Relaxed structures from a DFT study of B on C's site next to Mg on C's site in C (Fd-3m)

They can include metastable forms and reference structures, such as a clean host or a free molecule. Learned potentials proposed many of the starting structures, and made any amorphous part.

A periodic cell (BC254Mg, charge +1, net moment 2 μB), relaxed in HSE06:
256
Lattice="-7.0907 7.0907 7.0907 7.0907 -7.0907 7.0907 7.0907 7.0907 -7.0907" pbc="T T T"
C 6.225 6.194 -6.176
C 7.115 5.312 -5.29
C 5.316 7.089 -5.307
C 6.208 4.426 -4.42
C 4.431 6.204 -4.426
C 3.549 3.546 -3.543
C 7.092 3.542 -3.538
C 5.319 5.317 -3.54
C 3.544 7.092 -3.54
C 2.665 2.664 -2.659
C 6.203 2.657 -2.656
C 9.74 2.668 -2.658
C 4.433 4.432 -2.657
C 7.976 4.434 -2.655
C 2.659 6.206 -2.657
C 6.204 6.204 -2.656
C 4.431 7.977 -2.656
C 2.661 9.749 -2.655
C 3.548 1.773 -1.772
C 7.086 1.774 -1.77
C 10.624 1.793 -1.771
C 5.317 3.546 -1.771
C 1.782 3.555 -1.773
C 8.857 3.552 -1.77
C 3.547 5.32 -1.772
C 7.089 5.319 -1.771
C 1.772 7.09 -1.771
C 5.316 7.09 -1.772
C 3.546 8.862 -1.771
C 1.779 10.63 -1.77
C 2.663 0.888 -0.886
C 6.202 0.886 -0.886
C 9.721 0.908 -0.875
C 0.904 2.677 -0.881
C 4.432 2.659 -0.886
C 7.963 2.671 -0.885
C 2.663 4.436 -0.886
C 6.201 4.435 -0.886
C 0.886 6.205 -0.886
C 4.431 6.205 -0.886
C 2.661 7.974 -0.886
C 6.201 7.974 -0.887
C 0.898 9.737 -0.885
C 0.019 -0.001 0.012
C 7.085 0.001 0.001
C 1.778 1.773 0.001
C 5.316 1.772 -0.001
C 8.835 1.798 0.007
C 3.546 3.545 -0.001
C 0 3.551 0.001
C 7.083 3.551 0
C 1.772 5.319 -0.001
C 5.316 5.319 -0.001
C 3.546 7.089 -0.001
C 1.778 8.856 0
C 0.025 10.609 0.007
C 10.487 0.133 0.149
C 2.662 -0.887 0.888
C 6.202 -0.885 0.886
C 9.727 -0.881 0.909
C 0.895 0.885 0.896
C 4.431 0.883 0.884
C 7.965 0.89 0.892
C 11.511 0.908 0.915
C -0.888 2.668 0.896
C 2.66 2.658 0.885
C 6.201 2.658 0.884
C 9.744 2.669 0.892
C 0.885 4.434 0.885
C 4.431 4.431 0.884
C 7.975 4.433 0.885
C 2.657 6.204 0.884
C 6.205 6.204 0.882
C 0.885 7.974 0.884
C 4.431 7.978 0.882
C -0.883 9.739 0.892
C 2.66 9.748 0.885
C 0.896 11.517 0.892
C 3.546 -1.772 1.773
C 7.088 -1.769 1.772
C 10.638 -1.771 1.779
C 1.779 -0.002 1.779
C 5.316 0 1.773
C 8.837 0.003 1.799
C -0.001 1.772 1.776
C 3.545 1.765 1.767
C 7.084 1.775 1.776
C 10.629 1.798 1.801
C 1.769 3.542 1.767
C 5.316 3.54 1.766
C -1.775 3.552 1.779
C 8.86 3.551 1.776
C -0.008 5.318 1.767
C 3.543 5.316 1.767
C 7.091 5.317 1.768
C -1.773 7.09 1.773
C 1.766 7.089 1.766
C 5.319 7.092 1.764
C 0.002 8.857 1.776
C 3.544 8.864 1.768
C -1.77 10.61 1.799
C 1.778 10.633 1.776
C 4.43 2.646 2.648
C 2.653 4.426 2.65
C 6.203 4.422 2.65
C 0.873 6.204 2.648
C 2.649 7.976 2.65
C 2.66 -2.657 2.661
C 6.204 -2.652 2.655
C 9.751 -2.657 2.661
C 0.898 -0.887 2.673
C 4.431 -0.886 2.659
C 7.965 -0.885 2.671
C -0.887 0.886 2.664
C 2.661 0.883 2.66
C 6.201 0.885 2.661
C 9.744 0.89 2.67
C -2.66 2.671 2.673
C 0.884 2.657 2.659
C 7.975 2.659 2.661
C -0.89 4.434 2.66
C -2.659 6.204 2.659
C 4.431 6.204 2.651
C -0.888 7.974 2.661
C -2.658 9.738 2.671
C 0.886 9.748 2.661
C 3.544 -3.54 3.545
C 7.099 -3.531 3.537
C 5.318 -1.77 3.545
C 8.864 -1.769 3.548
C 0.001 -0.002 3.55
C 3.546 -0.001 3.547
C -1.775 1.774 3.55
C 1.769 1.766 3.544
C 5.316 1.769 3.545
C -0.007 3.542 3.544
C 3.538 3.518 3.521
C 7.09 3.543 3.546
C -1.774 5.319 3.547
C 1.745 5.312 3.521
C 5.316 5.306 3.526
C -3.543 7.091 3.545
C -0.004 7.089 3.545
C 3.533 7.09 3.526
C 1.769 8.863 3.546
C 1.778 -1.773 3.553
C 7.084 0 3.552
C 8.86 1.775 3.552
C -3.546 3.551 3.553
C -1.773 8.857 3.552
C 6.215 -4.404 4.421
C 4.431 -2.655 4.431
C 7.981 -2.652 4.432
C 2.661 -0.886 4.435
C 6.201 -0.885 4.435
C 0.884 0.883 4.433
C 4.431 0.884 4.432
C 7.975 0.885 4.435
C 2.653 2.648 4.428
C -0.89 2.657 4.433
C 6.204 2.655 4.432
C -2.66 4.435 4.435
C 0.875 4.426 4.428
C 4.42 4.404 4.411
C 7.986 4.422 4.433
C -4.428 6.204 4.431
C -0.889 6.204 4.432
C 2.63 6.194 4.411
C 6.244 6.161 4.392
C -2.658 7.974 4.435
C 0.881 7.977 4.432
C 4.388 8.017 4.392
B 5.69 7.463 4.946
C 3.396 5.169 5.186
C 7.13 -5.279 5.307
C 5.319 -3.537 5.317
C 3.546 -1.771 5.32
C 7.091 -1.77 5.318
C 1.772 -0.001 5.319
C 5.316 -0.001 5.319
C -0.007 1.766 5.318
C 3.544 1.768 5.317
C 7.091 1.769 5.32
C -1.774 3.546 5.319
C 1.746 3.519 5.315
C 5.316 3.534 5.32
C -3.544 5.319 5.32
C -0.005 5.317 5.317
C 7.11 5.306 5.32
C -5.31 7.092 5.317
C -1.774 7.09 5.319
C 1.761 7.089 5.32
Mg 4.619 6.392 6.017
C 6.244 -6.164 6.248
C 4.431 -4.423 6.205
C 2.657 -2.656 6.205
C 6.205 -2.655 6.205
C 0.886 -0.886 6.204
C 4.431 -0.886 6.204
C 2.659 0.884 6.203
C 6.204 0.884 6.205
C 0.874 2.647 6.203
C -2.659 2.659 6.204
C 4.431 2.653 6.205
C -4.429 4.431 6.205
C -0.889 4.432 6.203
C 2.637 4.41 6.199
C 6.225 4.404 6.215
C -6.197 6.204 6.205
C -2.659 6.205 6.204
C 0.88 6.204 6.205
C 5.316 -5.298 7.103
C 3.543 -3.539 7.093
C 1.772 -1.771 7.09
C 5.316 -1.771 7.09
C 0 0 7.088
C 3.547 -0.001 7.089
C 7.089 -0.001 7.09
C -1.773 1.773 7.088
C 1.773 1.771 7.087
C 5.319 1.768 7.092
C -3.544 3.545 7.09
C -0.003 3.546 7.087
C 3.547 3.539 7.089
C -5.313 5.316 7.093
C -1.774 5.32 7.089
C 1.766 5.32 7.089
C -3.544 7.089 7.09
C 5.45 5.169 7.24
C 4.431 -2.656 7.979
C 2.663 -0.886 7.973
C 6.201 -0.886 7.974
C 0.891 0.886 7.971
C 4.433 0.884 7.977
C -0.887 2.664 7.971
C 2.66 2.658 7.976
C -2.659 4.436 7.973
C 0.885 4.434 7.976
C 4.437 4.41 7.999
C 0.008 1.781 8.849
C 3.546 -1.771 8.864
C 1.782 0.001 8.854
C 3.549 1.771 8.863
C 1.776 3.549 8.86
C -1.772 3.555 8.854
C 0.904 -0.891 9.732
C -0.876 0.897 9.722
C 2.665 0.886 9.745
C -2.664 2.677 9.732
C 0.892 2.665 9.744
C 2.66 -2.657 9.751
C 1.778 -1.774 10.636
C 0.039 0.012 10.597
C -1.762 1.812 10.597
C 1.786 1.781 10.628
C 0.914 0.897 11.512

A periodic cell (BC254Mg, net moment 1 μB), relaxed in HSE06:
256
Lattice="-7.0907 7.0907 7.0907 7.0907 -7.0907 7.0907 7.0907 7.0907 -7.0907" pbc="T T T"
C 5.339 5.317 -3.57
C 7.089 3.549 -3.544
C 8.863 5.316 -3.543
C 6.199 2.664 -2.654
C 9.749 2.663 -2.655
C 7.976 4.433 -2.657
C 4.446 4.454 -2.681
C 6.212 6.209 -2.664
C 4.437 7.99 -2.668
C 3.655 5.455 -1.918
C 3.545 1.768 -1.765
C 7.089 1.774 -1.769
C 10.634 1.773 -1.772
C 8.862 3.547 -1.771
C 5.31 3.551 -1.767
C 7.09 5.319 -1.773
C 5.342 7.117 -1.775
C 3.548 8.87 -1.777
C 1.775 10.638 -1.772
C 9.749 0.887 -0.886
C 4.446 2.637 -0.864
C 7.976 2.66 -0.885
C 11.52 2.658 -0.887
C 6.201 4.431 -0.886
C 4.454 6.23 -0.913
C 7.976 6.203 -0.886
C 2.66 7.985 -0.889
C 0.886 9.754 -0.886
C 0.887 13.292 -0.886
Mg 2.501 4.586 -0.732
C 5.339 1.748 0
C 1.779 1.759 0.007
C 8.863 1.774 -0.002
C 12.403 1.767 -0.002
C 7.09 3.545 0.001
C 5.315 5.313 -0.005
C 8.862 5.317 -0.001
C 3.559 7.109 -0.005
C 1.773 8.871 0
C 0 10.638 0
C 3.655 3.399 0.137
B 1.426 5.668 0.35
C 0.887 0.88 0.888
C 4.436 0.873 0.894
C 7.979 0.885 0.884
C 11.52 0.887 0.882
C 2.685 2.613 0.928
C 6.212 2.653 0.891
C 9.75 2.665 0.88
C 0.854 4.384 0.925
C 4.454 4.404 0.912
C 7.976 4.432 0.885
C 2.706 6.242 0.924
C 6.202 6.201 0.883
C 0.878 8.002 0.896
C 4.44 7.986 0.884
C 2.659 9.753 0.887
C 0.889 11.524 0.883
C -0.885 13.294 0.883
C 1.775 -0.007 1.777
C 5.32 -0.007 1.775
C 8.865 0.004 1.766
C 12.411 0.002 1.766
C 3.545 1.734 1.809
C 0.001 1.768 1.774
C 7.095 1.771 1.773
C 10.635 1.784 1.76
C 1.777 3.525 1.795
C 5.342 3.543 1.799
C 8.863 3.548 1.77
C -0.034 5.326 1.809
C 3.559 5.313 1.791
C 7.091 5.316 1.773
C 1.765 7.127 1.809
C 5.319 7.089 1.771
C -0.007 8.876 1.78
C 3.547 8.868 1.773
C 1.772 10.638 1.774
C 0.006 12.408 1.766
C 11.527 -0.879 2.646
C 9.753 0.907 2.637
C -0.875 11.526 2.647
C 2.658 -2.659 2.66
C 0.888 -0.889 2.658
C 4.43 -0.891 2.66
C 7.978 -0.885 2.653
C -0.885 0.886 2.658
C 2.662 0.864 2.68
C 6.206 0.885 2.659
C 0.888 2.648 2.671
C 4.437 2.65 2.672
C 7.979 2.663 2.658
C -0.902 4.427 2.676
C 2.66 4.429 2.667
C 6.218 4.428 2.673
C 0.878 6.214 2.684
C 4.44 6.201 2.668
C 7.977 6.201 2.656
C -0.892 7.983 2.665
C 2.663 7.994 2.677
C 6.204 7.974 2.657
C 0.885 9.756 2.665
C 3.544 -3.545 3.546
C 10.635 -3.538 3.541
C 5.312 -1.775 3.54
C 8.869 -1.766 3.532
C 0.004 0 3.544
C 7.092 0.001 3.541
C 10.636 0.036 3.507
C -1.77 1.779 3.542
C 8.865 1.782 3.536
C 7.089 7.084 3.542
C 5.313 8.86 3.542
C 3.544 -0.013 3.557
C 1.775 1.763 3.555
C 5.321 1.769 3.552
C 0 3.543 3.552
C 3.548 3.541 3.552
C 7.098 3.546 3.552
C -1.781 5.319 3.554
C 1.773 5.318 3.553
C 5.324 5.315 3.552
C -0.007 7.098 3.558
C 3.547 7.091 3.551
C -1.778 8.868 3.55
C 1.771 8.873 3.555
C 4.429 -2.66 4.431
C 7.958 -2.667 4.401
C 2.659 -0.893 4.438
C 6.197 -0.888 4.422
C 9.776 -0.845 4.386
C 0.889 0.885 4.436
C 4.431 0.883 4.435
C 7.979 0.898 4.421
C -0.885 2.661 4.433
C 2.66 2.657 4.436
C 6.206 2.66 4.434
C 9.75 2.663 4.429
C -2.663 4.432 4.435
C 0.886 4.431 4.436
C 4.433 4.431 4.435
C 7.981 4.431 4.435
C -4.433 6.202 4.432
C -0.891 6.205 4.438
C 2.659 6.205 4.436
C 6.205 6.2 4.434
C -2.662 7.977 4.435
C 0.885 7.982 4.438
C 4.43 7.975 4.433
C 8.712 -3.708 5.156
C 5.314 -3.548 5.316
C 3.543 -1.776 5.32
C 7.075 -1.773 5.306
C 1.772 -0.003 5.321
C 5.314 -0.001 5.318
C 8.868 0.022 5.298
C 0.008 1.779 5.319
C 3.545 1.771 5.321
C 7.091 1.779 5.316
C -1.773 3.547 5.319
C 1.775 3.546 5.32
C 5.318 3.546 5.32
C -3.547 5.317 5.32
C 0 5.318 5.321
C 3.545 5.316 5.32
C 7.092 5.317 5.32
C -5.319 7.086 5.318
C -1.773 7.089 5.322
C 1.772 7.092 5.32
C 5.312 7.083 5.318
C 7.958 -4.463 6.197
C 2.658 -2.659 6.205
C 6.199 -2.66 6.204
C 4.429 -0.886 6.205
C 7.945 -0.848 6.157
C -0.873 0.9 6.201
C 2.658 0.885 6.205
C 6.189 0.903 6.2
C -2.658 2.662 6.204
C 0.89 2.662 6.204
C 4.428 2.662 6.205
C -4.431 4.432 6.205
C -0.887 4.432 6.205
C 2.659 4.432 6.205
C 6.204 4.432 6.205
C -2.66 6.202 6.206
C 0.889 6.201 6.206
C 4.429 6.201 6.204
C -4.431 7.971 6.206
C -0.875 7.964 6.209
C 6.193 7.962 6.204
C 7.075 -3.558 7.09
C 3.543 -3.543 7.088
C 5.312 -1.772 7.092
C 0.001 0 7.088
C 3.543 0 7.091
C 7.057 0.036 7.099
C -1.767 1.779 7.088
C 1.773 1.772 7.09
C 5.31 1.781 7.092
C -3.546 3.547 7.089
C 0.001 3.547 7.09
C 3.544 3.547 7.09
C -5.317 5.316 7.09
C -1.773 5.317 7.09
C 1.774 5.317 7.089
C 5.318 5.317 7.09
C -3.544 7.085 7.094
C 0.006 7.084 7.09
C 3.544 7.09 7.089
C 7.09 7.085 7.09
C 6.197 -4.441 7.976
C 4.429 -2.659 7.977
C 2.657 -0.89 7.974
C 6.182 -0.877 7.986
C 0.886 0.883 7.974
C 4.426 0.89 7.977
C -0.886 2.661 7.973
C 2.658 2.659 7.975
C 6.2 2.665 7.978
C -2.662 4.431 7.974
C 0.887 4.432 7.974
C 4.431 4.433 7.975
C -4.432 6.201 7.978
C -0.884 6.201 7.976
C 2.659 6.205 7.974
C 5.314 -3.546 8.863
C 3.543 -1.773 8.863
C 1.772 -0.007 8.857
C 5.306 0.007 8.871
C -0.002 1.769 8.857
C 3.543 1.773 8.862
C -1.779 3.545 8.856
C 1.772 3.545 8.859
C 5.317 3.549 8.862
C -3.547 5.316 8.863
C -0.001 5.317 8.858
C 3.547 5.321 8.858
C 4.431 -4.428 9.746
C 2.658 -2.659 9.749
C 2.658 0.874 9.738
C -2.661 2.66 9.748
C 0.883 2.653 9.738
C 4.428 2.662 9.75
C -0.898 4.431 9.735
C 2.659 4.433 9.744
C 4.426 -0.886 9.754
C 3.545 -3.543 10.635
C 1.773 -1.774 10.636
C 3.543 -0.002 10.637
C 1.771 1.747 10.61
C -0.025 3.541 10.607
C 0.883 0.874 11.517
C 2.655 2.639 11.502
C -0.895 2.653 11.517
C -0.025 1.743 12.404

A periodic cell (BC254Mg, charge -1), relaxed in HSE06:
256
Lattice="-7.0907 7.0907 7.0907 7.0907 -7.0907 7.0907 7.0907 7.0907 -7.0907" pbc="T T T"
C 9.748 4.431 -4.432
C 5.34 5.316 -3.568
C 7.09 3.548 -3.544
C 10.633 3.545 -3.546
C 8.863 5.316 -3.544
C 6.199 2.665 -2.653
C 9.748 2.662 -2.656
C 7.976 4.432 -2.658
C 4.447 4.459 -2.675
C 6.215 6.21 -2.664
C 4.439 7.99 -2.667
C 2.66 9.753 -2.661
C 3.678 5.474 -1.906
C 3.537 1.779 -1.765
C 7.09 1.773 -1.77
C 10.633 1.772 -1.773
C 8.862 3.546 -1.772
C 5.311 3.553 -1.765
C 7.092 5.319 -1.773
C 5.353 7.124 -1.771
C 3.549 8.869 -1.776
C 1.775 10.638 -1.771
C 2.657 0.886 -0.885
C 9.748 0.886 -0.886
C 4.447 2.643 -0.859
C 7.976 2.66 -0.885
C 11.519 2.657 -0.888
C 6.204 4.433 -0.885
C 9.749 4.431 -0.887
C 4.469 6.241 -0.916
C 2.661 7.982 -0.889
C 0.886 9.752 -0.886
C 0.886 13.293 -0.886
Mg 2.543 4.547 -0.77
C 3.545 -0.002 0.002
C 5.34 1.75 -0.002
C 1.773 1.768 -0.001
C 8.863 1.773 -0.002
C 12.4 1.764 -0.003
C 7.092 3.545 0.002
C 5.322 5.317 -0.001
C 8.863 5.316 -0.002
C 3.565 7.109 -0.006
C 1.773 8.869 -0.001
C 0 10.637 0
C 3.678 3.412 0.157
B 1.452 5.638 0.32
C 0.888 0.883 0.885
C 4.436 0.875 0.892
C 7.98 0.884 0.885
C 11.519 0.886 0.882
C 2.688 2.621 0.923
C 6.215 2.654 0.892
C 9.75 2.664 0.88
C 0.854 4.38 0.918
C 4.469 4.402 0.923
C 7.978 4.431 0.886
C 2.71 6.236 0.918
C 6.207 6.202 0.885
C 0.879 7.996 0.893
C 4.441 7.986 0.883
C 2.658 9.752 0.886
C 0.89 11.523 0.883
C -0.885 13.294 0.883
C 10.636 -1.771 1.771
C 1.774 -0.005 1.775
C 5.32 -0.006 1.774
C 8.865 0.002 1.768
C 12.41 0.001 1.767
C 3.543 1.737 1.807
C 0.001 1.769 1.772
C 7.096 1.77 1.774
C 10.634 1.783 1.761
C 1.778 3.525 1.791
C 5.353 3.547 1.807
C 8.864 3.548 1.771
C -0.031 5.321 1.803
C 3.565 5.312 1.791
C 7.095 5.316 1.775
C 1.769 7.121 1.803
C 5.321 7.089 1.772
C -0.006 8.873 1.779
C 3.547 8.868 1.772
C -1.774 10.639 1.773
C 1.772 10.637 1.773
C 0.007 12.407 1.766
C 11.527 -0.881 2.648
C 9.754 0.905 2.638
C -0.874 11.527 2.647
C 9.748 -2.658 2.659
C 0.889 -0.888 2.657
C 4.428 -0.891 2.659
C 7.978 -0.888 2.656
C -0.885 0.886 2.657
C 2.663 0.865 2.679
C 6.206 0.884 2.659
C 0.889 2.649 2.668
C 4.439 2.651 2.672
C 7.981 2.662 2.659
C -0.901 4.427 2.673
C 2.661 4.429 2.665
C 6.225 4.427 2.679
C -2.665 6.205 2.663
C 0.879 6.211 2.679
C 4.441 6.201 2.668
C 7.978 6.201 2.657
C -0.892 7.982 2.665
C 2.663 7.991 2.673
C 6.204 7.975 2.657
C -2.665 9.755 2.664
C 0.885 9.755 2.663
C 4.428 9.75 2.656
C 5.309 -1.776 3.537
C 8.864 -1.774 3.541
C 0.006 0.001 3.543
C 7.091 -0.001 3.542
C 10.634 0.034 3.51
C -1.77 1.779 3.542
C 8.866 1.781 3.537
C -3.546 3.547 3.545
C 0 3.543 3.55
C 3.547 7.09 3.55
C 7.089 7.084 3.543
C 5.311 8.86 3.542
C 10.628 -3.538 3.552
C 3.543 -0.012 3.556
C 1.775 1.764 3.553
C 5.321 1.769 3.552
C 3.549 3.541 3.551
C 7.102 3.547 3.556
C -1.781 5.319 3.553
C 1.773 5.317 3.551
C 5.326 5.315 3.553
C -0.006 7.096 3.555
C -1.779 8.869 3.551
C 1.771 8.871 3.553
C 4.428 -2.661 4.43
C 7.94 -2.689 4.394
C 2.659 -0.893 4.437
C 6.195 -0.89 4.422
C 9.779 -0.85 4.394
C 0.89 0.886 4.435
C 4.43 0.883 4.435
C 7.98 0.895 4.422
C -0.884 2.662 4.432
C 2.66 2.657 4.435
C 6.207 2.659 4.435
C -2.663 4.433 4.435
C 0.886 4.432 4.434
C 4.433 4.43 4.435
C 7.983 4.431 4.437
C -4.433 6.204 4.433
C -0.891 6.205 4.437
C 2.658 6.204 4.434
C 6.204 6.2 4.435
C -2.665 7.982 4.438
C 0.885 7.981 4.437
C 4.428 7.973 4.432
C 8.706 -3.679 5.185
C 5.312 -3.549 5.314
C 3.543 -1.776 5.319
C 7.072 -1.779 5.298
C 1.773 -0.002 5.321
C 5.313 -0.001 5.316
C 8.869 0.018 5.298
C 0.012 1.783 5.32
C 3.545 1.772 5.32
C 7.091 1.777 5.316
C -1.772 3.547 5.318
C 1.775 3.546 5.32
C 5.318 3.545 5.32
C -3.547 5.318 5.319
C 0 5.318 5.32
C 3.543 5.314 5.32
C 7.092 5.317 5.321
C -1.774 7.091 5.321
C 1.772 7.09 5.32
C 5.307 7.078 5.32
C 7.94 -4.47 6.175
C 6.198 -2.662 6.202
C 0.887 -0.887 6.204
C 4.429 -0.887 6.205
C 7.945 -0.855 6.153
C -0.866 0.905 6.2
C 2.659 0.886 6.205
C 6.189 0.9 6.2
C -2.658 2.662 6.203
C 0.892 2.664 6.204
C 4.428 2.662 6.206
C -4.432 4.432 6.204
C -0.887 4.432 6.204
C 2.659 4.431 6.205
C 6.204 4.431 6.205
C -2.66 6.204 6.205
C 0.89 6.2 6.206
C 4.426 6.198 6.204
C -0.874 7.964 6.209
C 6.184 7.956 6.2
C 7.072 -3.566 7.085
C 3.543 -3.544 7.087
C 5.312 -1.774 7.09
C 0.004 0.002 7.089
C 3.543 0 7.091
C 7.06 0.03 7.094
C -1.765 1.781 7.088
C 1.774 1.773 7.091
C 5.31 1.78 7.092
C -3.547 3.547 7.087
C 0.002 3.548 7.09
C 3.544 3.546 7.091
C -5.317 5.317 7.089
C -1.774 5.318 7.089
C 1.774 5.316 7.09
C 5.317 5.316 7.091
C 0.007 7.083 7.089
C 3.542 7.088 7.09
C 7.088 7.086 7.089
C 6.195 -4.442 7.974
C 4.429 -2.659 7.977
C 2.657 -0.89 7.973
C 6.184 -0.88 7.984
C 0.887 0.884 7.974
C 4.426 0.89 7.978
C -0.887 2.662 7.973
C 2.658 2.66 7.977
C 6.2 2.664 7.978
C -2.665 4.431 7.971
C 0.886 4.431 7.976
C 4.43 4.432 7.977
C -4.432 6.203 7.976
C -0.885 6.201 7.976
C 2.659 6.203 7.976
C 5.313 -3.547 8.862
C 3.543 -1.773 8.863
C 1.774 -0.007 8.856
C 5.308 0.006 8.869
C -0.002 1.77 8.857
C 3.542 1.773 8.864
C -1.783 3.547 8.851
C 1.771 3.545 8.861
C -3.548 5.317 8.861
C -0.003 5.316 8.859
C 4.431 -4.429 9.746
C 2.659 -2.658 9.75
C 2.654 0.874 9.737
C 0.88 2.654 9.739
C -0.906 4.427 9.729
C 1.774 -1.773 10.637
C 3.542 0 10.637
C 1.774 1.75 10.613
C -0.034 3.547 10.601
C 0.88 0.875 11.517
C 2.631 2.643 11.507
C -0.9 2.651 11.515
C 1.771 -0.002 12.408
C -0.034 1.737 12.41
